Relaxed crystal structures

Ti5S2 (I4/mmm), relaxed in r2SCAN+rVV10:
{"group": "I4/mmm", "cell": {"a": 3.365, "c": 20.31}, "sites": [["Ti", "2a", 0, 0, 0], ["Ti", "4e", 0, 0, 0.4267], ["Ti", "4e", 0, 0, 0.1623], ["S", "4e", 0, 0, 0.3041]]}

Ti4S9 (R-3m), relaxed in r2SCAN+rVV10:
{"group": "R-3m", "cell": {"a": 10.21, "c": 16.602}, "sites": [["Ti", "18f", 0.3301, 0, 0], ["Ti", "6c", 0, 0, 0.333], ["S", "18h", 0.8854, 0.1146, 0.0834], ["S", "18h", 0.2225, 0.7775, 0.085], ["S", "18h", 0.5566, 0.4434, 0.0846]]}

Ti5S6 (P-3m1), relaxed in r2SCAN+rVV10:
{"group": "P-3m1", "cell": {"a": 3.341, "c": 18.33}, "sites": [["Ti", "1a", 0, 0, 0], ["Ti", "2c", 0, 0, 0.1729], ["Ti", "2c", 0, 0, 0.3458], ["S", "2d", "1/3", "2/3", 0.0853], ["S", "2d", "1/3", "2/3", 0.7447], ["S", "2d", "1/3", "2/3", 0.4207]]}

Ti9S10 (P63/mmc), relaxed in r2SCAN+rVV10:
{"group": "P6_3/mmc", "cell": {"a": 3.271, "c": 63.2}, "sites": [["Ti", "2b", 0, 0, 0.25], ["Ti", "4e", 0, 0, 0.1994], ["Ti", "4e", 0, 0, 0.1487], ["Ti", "4e", 0, 0, 0.0981], ["Ti", "4e", 0, 0, 0.0459], ["S", "4f", "1/3", "2/3", 0.2247], ["S", "4f", "1/3", "2/3", 0.1741], ["S", "4f", "1/3", "2/3", 0.1235], ["S", "4f", "1/3", "2/3", 0.0732], ["S", "4f", "1/3", "2/3", 0.0231]]}

TiS (Pmmn), relaxed in r2SCAN+rVV10:
{"group": "Pmmn", "origin": 2, "cell": {"a": 3.304, "b": 3.241, "c": 21.927}, "sites": [["Ti", "2a", 0.25, 0.25, 0.0401], ["Ti", "2b", 0.25, 0.75, 0.8382], ["Ti", "2a", 0.25, 0.25, 0.2892], ["Ti", "2b", 0.25, 0.75, 0.5826], ["S", "2a", 0.25, 0.25, 0.9232], ["S", "2b", 0.25, 0.75, 0.2038], ["S", "2a", 0.25, 0.25, 0.669], ["S", "2b", 0.25, 0.75, 0.4556]]}

TiS (R3m), relaxed in r2SCAN+rVV10:
{"group": "R3m", "cell": {"a": 3.269, "c": 53.024}, "sites": [["Ti", "3a", 0, 0, 0.027], ["Ti", "3a", 0, 0, 0.0891], ["Ti", "3a", 0, 0, 0.1495], ["Ti", "3a", 0, 0, 0.2099], ["Ti", "3a", 0, 0, 0.9192], ["S", "3a", 0, 0, 0.3331], ["S", "3a", 0, 0, 0.3928], ["S", "3a", 0, 0, 0.4528], ["S", "3a", 0, 0, 0.5133], ["S", "3a", 0, 0, 0.6121]]}

Ti6S7 (Imm2), relaxed in r2SCAN+rVV10:
{"group": "Imm2", "cell": {"a": 3.272, "b": 3.19, "c": 38.513}, "sites": [["Ti", "2a", 0, 0, 0.044], ["Ti", "2b", 0, 0.5, 0.6209], ["Ti", "2a", 0, 0, 0.1941], ["Ti", "2b", 0, 0.5, 0.7676], ["Ti", "2a", 0, 0, 0.3411], ["Ti", "2b", 0, 0.5, 0.9152], ["S", "2b", 0, 0.5, 0.0002], ["S", "2a", 0, 0, 0.5718], ["S", "2b", 0, 0.5, 0.1451], ["S", "2a", 0, 0, 0.7186], ["S", "2b", 0, 0.5, 0.2921], ["S", "2a", 0, 0, 0.8656], ["S", "2b", 0, 0.5, 0.4382]]}

Ti20S21 (Imm2), relaxed in r2SCAN+rVV10:
{"group": "Imm2", "cell": {"a": 3.26, "b": 3.202, "c": 117.462}, "sites": [["Ti", "2a", 0, 0, 0.0144], ["Ti", "2b", 0, 0.5, 0.5396], ["Ti", "2a", 0, 0, 0.0636], ["Ti", "2b", 0, 0.5, 0.5876], ["Ti", "2a", 0, 0, 0.1116], ["Ti", "2b", 0, 0.5, 0.6356], ["Ti", "2a", 0, 0, 0.1596], ["Ti", "2b", 0, 0.5, 0.6836], ["Ti", "2a", 0, 0, 0.2076], ["Ti", "2b", 0, 0.5, 0.7316], ["Ti", "2a", 0, 0, 0.2556], ["Ti", "2b", 0, 0.5, 0.7796], ["Ti", "2a", 0, 0, 0.3036], ["Ti", "2b", 0, 0.5, 0.8276], ["Ti", "2a", 0, 0, 0.3516], ["Ti", "2b", 0, 0.5, 0.8756], ["Ti", "2a", 0, 0, 0.3996], ["Ti", "2b", 0, 0.5, 0.9237], ["Ti", "2a", 0, 0, 0.4478], ["Ti", "2b", 0, 0.5, 0.972], ["S", "2b", 0, 0.5, 0], ["S", "2a", 0, 0, 0.5235], ["S", "2b", 0, 0.5, 0.0475], ["S", "2a", 0, 0, 0.5716], ["S", "2b", 0, 0.5, 0.0956], ["S", "2a", 0, 0, 0.6196], ["S", "2b", 0, 0.5, 0.1436], ["S", "2a", 0, 0, 0.6676], ["S", "2b", 0, 0.5, 0.1916], ["S", "2a", 0, 0, 0.7156], ["S", "2b", 0, 0.5, 0.2396], ["S", "2a", 0, 0, 0.7636], ["S", "2b", 0, 0.5, 0.2876], ["S", "2a", 0, 0, 0.8116], ["S", "2b", 0, 0.5, 0.3356], ["S", "2a", 0, 0, 0.8596], ["S", "2b", 0, 0.5, 0.3836], ["S", "2a", 0, 0, 0.9076], ["S", "2b", 0, 0.5, 0.4317], ["S", "2a", 0, 0, 0.9558], ["S", "2b", 0, 0.5, 0.4796]]}

Ti6S7 (Pmm2), relaxed in r2SCAN+rVV10:
{"group": "Pmm2", "cell": {"a": 3.235, "b": 3.227, "c": 19.3}, "sites": [["Ti", "1a", 0, 0, 0.0875], ["Ti", "1c", 0.5, 0, 0.239], ["Ti", "1a", 0, 0, 0.3855], ["Ti", "1c", 0.5, 0, 0.5317], ["Ti", "1a", 0, 0, 0.6782], ["Ti", "1c", 0.5, 0, 0.8251], ["S", "1c", 0.5, 0, 0.0019], ["S", "1d", 0.5, 0.5, 0.1431], ["S", "1b", 0, 0.5, 0.2881], ["S", "1d", 0.5, 0.5, 0.4344], ["S", "1b", 0, 0.5, 0.5807], ["S", "1d", 0.5, 0.5, 0.727], ["S", "1b", 0, 0.5, 0.8725]]}

Ti20S21 (Pmm2), relaxed in r2SCAN+rVV10:
{"group": "Pmm2", "cell": {"a": 3.247, "b": 3.213, "c": 58.796}, "sites": [["Ti", "1a", 0, 0, 0.0281], ["Ti", "1c", 0.5, 0, 0.0779], ["Ti", "1a", 0, 0, 0.126], ["Ti", "1c", 0.5, 0, 0.1739], ["Ti", "1a", 0, 0, 0.2219], ["Ti", "1c", 0.5, 0, 0.2698], ["Ti", "1a", 0, 0, 0.3178], ["Ti", "1c", 0.5, 0, 0.3657], ["Ti", "1a", 0, 0, 0.4136], ["Ti", "1c", 0.5, 0, 0.4616], ["Ti", "1a", 0, 0, 0.5095], ["Ti", "1c", 0.5, 0, 0.5575], ["Ti", "1a", 0, 0, 0.6054], ["Ti", "1c", 0.5, 0, 0.6534], ["Ti", "1a", 0, 0, 0.7013], ["Ti", "1c", 0.5, 0, 0.7493], ["Ti", "1a", 0, 0, 0.7972], ["Ti", "1c", 0.5, 0, 0.8453], ["Ti", "1a", 0, 0, 0.8933], ["Ti", "1c", 0.5, 0, 0.9415], ["S", "1c", 0.5, 0, 0.0001], ["S", "1d", 0.5, 0.5, 0.0464], ["S", "1b", 0, 0.5, 0.094], ["S", "1d", 0.5, 0.5, 0.142], ["S", "1b", 0, 0.5, 0.1899], ["S", "1d", 0.5, 0.5, 0.2379], ["S", "1b", 0, 0.5, 0.2858], ["S", "1d", 0.5, 0.5, 0.3338], ["S", "1b", 0, 0.5, 0.3817], ["S", "1d", 0.5, 0.5, 0.4296], ["S", "1b", 0, 0.5, 0.4776], ["S", "1d", 0.5, 0.5, 0.5255], ["S", "1b", 0, 0.5, 0.5735], ["S", "1d", 0.5, 0.5, 0.6214], ["S", "1b", 0, 0.5, 0.6694], ["S", "1d", 0.5, 0.5, 0.7173], ["S", "1b", 0, 0.5, 0.7653], ["S", "1d", 0.5, 0.5, 0.8133], ["S", "1b", 0, 0.5, 0.8613], ["S", "1d", 0.5, 0.5, 0.9093], ["S", "1b", 0, 0.5, 0.9571]]}

Ti20S21 (Pmm2), relaxed in r2SCAN+D3:
{"group": "Pmm2", "cell": {"a": 3.235, "b": 3.204, "c": 58.503}, "sites": [["Ti", "1a", 0, 0, 0.0281], ["Ti", "1c", 0.5, 0, 0.0779], ["Ti", "1a", 0, 0, 0.1261], ["Ti", "1c", 0.5, 0, 0.1741], ["Ti", "1a", 0, 0, 0.2221], ["Ti", "1c", 0.5, 0, 0.2701], ["Ti", "1a", 0, 0, 0.318], ["Ti", "1c", 0.5, 0, 0.366], ["Ti", "1a", 0, 0, 0.414], ["Ti", "1c", 0.5, 0, 0.462], ["Ti", "1a", 0, 0, 0.51], ["Ti", "1c", 0.5, 0, 0.558], ["Ti", "1a", 0, 0, 0.606], ["Ti", "1c", 0.5, 0, 0.654], ["Ti", "1a", 0, 0, 0.7019], ["Ti", "1c", 0.5, 0, 0.75], ["Ti", "1a", 0, 0, 0.798], ["Ti", "1c", 0.5, 0, 0.846], ["Ti", "1a", 0, 0, 0.8942], ["Ti", "1c", 0.5, 0, 0.9425], ["S", "1c", 0.5, 0, -0.0001], ["S", "1d", 0.5, 0.5, 0.0464], ["S", "1b", 0, 0.5, 0.0941], ["S", "1d", 0.5, 0.5, 0.1421], ["S", "1b", 0, 0.5, 0.1901], ["S", "1d", 0.5, 0.5, 0.2381], ["S", "1b", 0, 0.5, 0.2861], ["S", "1d", 0.5, 0.5, 0.3341], ["S", "1b", 0, 0.5, 0.382], ["S", "1d", 0.5, 0.5, 0.43], ["S", "1b", 0, 0.5, 0.478], ["S", "1d", 0.5, 0.5, 0.526], ["S", "1b", 0, 0.5, 0.574], ["S", "1d", 0.5, 0.5, 0.622], ["S", "1b", 0, 0.5, 0.67], ["S", "1d", 0.5, 0.5, 0.718], ["S", "1b", 0, 0.5, 0.766], ["S", "1d", 0.5, 0.5, 0.814], ["S", "1b", 0, 0.5, 0.8621], ["S", "1d", 0.5, 0.5, 0.9102], ["S", "1b", 0, 0.5, 0.958]]}

TiS3 (P21/m), relaxed in r2SCAN+D3:
{"group": "P2_1/m", "cell": {"a": 4.979, "b": 3.396, "c": 8.781, "beta": 97.34}, "sites": [["Ti", "2e", 0.284, 0.25, 0.6529], ["S", "2e", 0.7618, 0.25, 0.5503], ["S", "2e", 0.471, 0.25, 0.1774], ["S", "2e", 0.8782, 0.25, 0.1735]]}
